Relaxed crystal structures

Ti5MnSb3 (P63/mcm), relaxed in r2SCAN:
{"group": "P6_3/mcm", "cell": {"a": 8.2, "c": 5.498}, "sites": [["Ti", "4d", "1/3", "2/3", 0], ["Ti", "6g", 0.2728, 0, 0.25], ["Mn", "2b", 0, 0, 0], ["Sb", "6g", 0.6202, 0, 0.25]]}

Ti5FeSb3 (P63/mcm), relaxed in r2SCAN:
{"group": "P6_3/mcm", "cell": {"a": 8.171, "c": 5.467}, "sites": [["Ti", "4d", "1/3", "2/3", 0], ["Ti", "6g", 0.2669, 0, 0.25], ["Fe", "2b", 0, 0, 0], ["Sb", "6g", 0.6176, 0, 0.25]]}

Ti2MnSb3 (P63/mmc), relaxed in r2SCAN:
{"group": "P6_3/mmc", "cell": {"a": 4.049, "c": 18.542}, "sites": [["Mn", "2a", 0, 0, 0], ["Ti", "4e", 0, 0, 0.1658], ["Sb", "4f", "1/3", "2/3", 0.0827], ["Sb", "2d", "1/3", "2/3", 0.75]]}

Ti2FeSb3 (P63/mmc), relaxed in r2SCAN:
{"group": "P6_3/mmc", "cell": {"a": 4.024, "c": 18.033}, "sites": [["Fe", "2a", 0, 0, 0], ["Ti", "4e", 0, 0, 0.1619], ["Sb", "4f", "1/3", "2/3", 0.0762], ["Sb", "2d", "1/3", "2/3", 0.75]]}

Ti5FeSb6 (P-3m1), relaxed in r2SCAN:
{"group": "P-3m1", "cell": {"a": 4.034, "c": 18.34}, "sites": [["Fe", "1a", 0, 0, 0], ["Ti", "2c", 0, 0, 0.1588], ["Ti", "2c", 0, 0, 0.3303], ["Ti", "1b", 0, 0, 0.5], ["Sb", "2d", "1/3", "2/3", 0.0746], ["Sb", "2d", "1/3", "2/3", 0.7548], ["Sb", "2d", "1/3", "2/3", 0.4151]]}
